Relaxed point defects in Sr3Ga4O9 (P-1)

Each is one defect in a periodic cell, named by the atoms that it adds and removes. Nearby atoms may have rearranged, and its site needn't be the most stable one. Unless it was free, the lattice is the bulk crystal's, which may come from another functional.

One interstitial C atom (CGa24O54Sr18, charge +1, atomic moments summing to 0.6 μB), loosely relaxed in r2SCAN:
97
Lattice="-8.9203 -7.7373 -0.0061 0.7408 -7.696 9.2726 -1.6747 7.7826 9.2763" pbc="T T T"
Sr -7.974 -7.342 1.824
Ga -2.531 -1.233 1.902
C -5.113 -5.39 2.006
O -1.676 -2.831 2.301
O -6.385 -5.438 2.354
O -4.407 -4.397 2.761
O -9.076 -5.783 3.398
O -8.134 -9.159 3.552
O -2.894 -0.522 3.571
Sr -2.711 1.866 4.267
Ga -4.498 -0.86 4.44
Sr -5.012 -6.159 4.517
Sr -1.146 -1.668 4.977
Ga -8.521 -5.83 5.156
Ga -1.629 -5.803 5.203
O -4.732 0.813 5.384
O -3.02 -6.972 5.721
O -0.971 0.751 5.748
O -6.93 -6.365 5.818
O -8.632 -4.052 5.819
O -1.853 -4.036 5.846
O -3.985 -1.976 5.805
O -5.997 -9.781 5.917
Ga -3.36 -3.439 6.73
Ga -1.183 4.297 6.788
O -4.52 -4.856 6.937
O -2.401 2.904 6.91
Ga -3.549 -6.376 7.413
O -6.98 -1.92 7.414
O -0.223 -1.902 7.367
Ga -1.458 1.364 7.427
Sr -7.147 -8.171 7.468
Sr -6.859 -4.415 7.601
Sr -0.013 -4.386 7.621
Sr -4.864 -0.607 7.659
Sr -4.623 3.482 7.731
O -4.676 -7.576 8.243
O -8.72 -6.114 8.202
O -1.928 -6.125 8.234
O -6.334 1.487 8.162
O -2.49 0.159 8.334
O -4.817 -10.625 8.431
O -3.036 -2.683 8.399
Ga -3.676 -9.155 8.475
O -9.712 -2.779 8.474
Ga -1.589 -1.487 8.478
O -9.161 0.168 8.451
Ga -8.326 -1.52 8.565
Ga -5.788 1.485 9.934
O -4.201 2.516 9.946
Ga -8.28 -6.183 9.995
Ga -1.555 -6.139 10.049
O -7.402 -7.867 10.125
O -6.851 -4.971 10.067
O -0.191 -4.865 10.075
O -0.666 -7.802 10.235
O -5.144 -0.258 10.181
O -3.4 -9.082 10.309
O -1.205 -1.523 10.29
O -7.954 -1.556 10.382
Sr -5.314 -10.626 10.911
Sr -5.007 -7.068 10.867
Sr -3.068 -3.205 10.905
Sr -9.868 -3.275 10.963
Sr -2.703 0.488 10.993
Ga -8.502 -8.972 11.109
O -9.605 -5.768 11.144
O -2.938 -5.703 11.142
Ga -6.292 -1.308 11.159
O -7.587 -10.507 11.603
O -5.386 -2.862 11.614
Ga -4.228 3.363 11.602
Ga -8.723 -11.93 11.748
Ga -6.582 -4.239 11.762
O -6.039 -5.758 12.639
O -5.217 -8.913 12.726
O -8.063 -3.64 12.709
O -1.295 -3.55 12.681
O -3.487 2.095 12.667
O -8.978 -8.382 12.807
O -3.052 -1.303 12.757
O -6.8 -0.693 12.846
Ga -8.17 -1.888 13.408
Ga -1.434 -1.804 13.385
Sr -8.816 -6.004 13.56
Sr -7.101 -9.386 14.24
Sr -4.86 -1.638 14.249
Ga -5.569 -5.939 14.398
O -6.982 -6.984 15.031
O -5.524 -4.185 15.113
O -1.693 1.502 15.15
O -1.016 -1.889 15.179
Ga -7.024 -3.491 16.057
O -8.232 -4.814 16.404
O -3.962 -1.771 16.657
Ga -7.34 -6.397 16.759
Sr -1.939 -0.319 16.84

One interstitial C atom (CGa24O54Sr18, charge +3, atomic moments summing to 0.6 μB), loosely relaxed in r2SCAN:
97
Lattice="-8.9203 -7.7373 -0.0061 0.7408 -7.696 9.2726 -1.6747 7.7826 9.2763" pbc="T T T"
Sr -7.743 -7.3 1.819
Ga -2.865 -3.456 1.838
O -5.778 -5.79 1.908
Ga -2.769 -0.582 1.929
O -8.985 -5.631 3.268
O -4.07 -3.619 3.265
O -1.172 -3.544 3.428
O -8.043 -9.095 3.458
O -2.895 -0.813 3.726
Ga -4.385 -1.935 4.059
Sr -4.862 -6.037 4.265
C -1.642 -4.38 4.262
Sr -2.845 1.769 4.374
Sr -0.889 -1.455 5.013
Ga -8.453 -5.705 5.059
O -1.842 -4.001 5.505
O -6.83 -6.259 5.634
O -3.175 -7.267 5.723
O -0.904 0.886 5.666
O -8.583 -3.963 5.771
O -4.672 1.405 5.812
O -6.073 -9.705 5.909
O -4.259 -2.125 5.879
Ga -3.419 -3.498 6.676
Ga -1.121 4.321 6.797
O -4.425 -4.982 6.908
O -2.328 2.949 6.966
Ga -3.526 -6.533 7.385
O -6.954 -1.867 7.387
O -0.131 -1.834 7.375
Ga -1.392 1.406 7.382
Sr -7.05 -8.059 7.463
Sr -6.789 -4.362 7.527
Sr -0.152 -4.395 7.518
Sr -4.954 -0.372 7.498
Sr -4.653 3.312 7.589
O -1.866 -6.208 8.12
O -8.665 -6.038 8.16
O -2.704 -2.898 8.241
O -2.466 0.176 8.247
O -6.507 1.621 8.236
O -4.584 -7.635 8.412
O -5.054 -10.558 8.516
Ga -3.697 -9.295 8.505
O -9.705 -2.696 8.475
Ga -1.524 -1.44 8.461
O -9.162 0.187 8.458
Ga -8.275 -1.478 8.552
Ga -1.424 -6.141 9.887
Ga -8.306 -6.086 9.974
Ga -6.11 1.605 10.038
O -7.516 -7.797 10.11
O -6.83 -4.934 10.061
O -0.618 -4.527 10.073
O -4.615 2.781 10.104
O -5.172 -0.034 10.214
O -3.225 -9.446 10.349
O -0.51 -7.753 10.266
O -1.377 -1.409 10.327
O -7.858 -1.578 10.353
Sr -2.987 -3.363 10.644
Sr -2.815 0.739 10.847
Sr -5.408 -11.037 10.938
Sr -5.196 -7.276 10.95
Sr -9.789 -3.204 10.971
Ga -8.597 -8.917 11.072
O -2.778 -6.443 11.118
O -9.663 -5.693 11.116
Ga -6.208 -1.259 11.115
O -7.695 -10.481 11.488
O -5.22 -2.802 11.53
Ga -6.459 -4.183 11.725
Ga 0.02 -4.073 11.773
O -5.745 -5.629 12.62
O -5.234 -9.09 12.652
O -7.942 -3.608 12.687
O -1.538 -3.439 12.671
O -8.976 -8.343 12.798
O -6.717 -0.702 12.817
O -2.986 -0.709 13.164
O -3.541 2.191 13.151
Ga -8.11 -1.846 13.372
Ga -1.423 -1.708 13.429
Sr -8.819 -5.935 13.58
Sr -5.014 -1.861 14.249
Sr -7.064 -9.293 14.259
Ga -5.545 -5.777 14.445
Ga -3.14 0.719 14.372
O -6.964 -6.881 14.993
O -5.74 -4.044 15.159
O -0.991 -1.883 15.187
O -1.671 1.273 15.211
Ga -7.211 -3.42 16.121
O -8.407 -4.791 16.342
Ga -7.433 -6.333 16.725
O -4.001 -1.879 16.663
Sr -1.844 -0.558 17.044
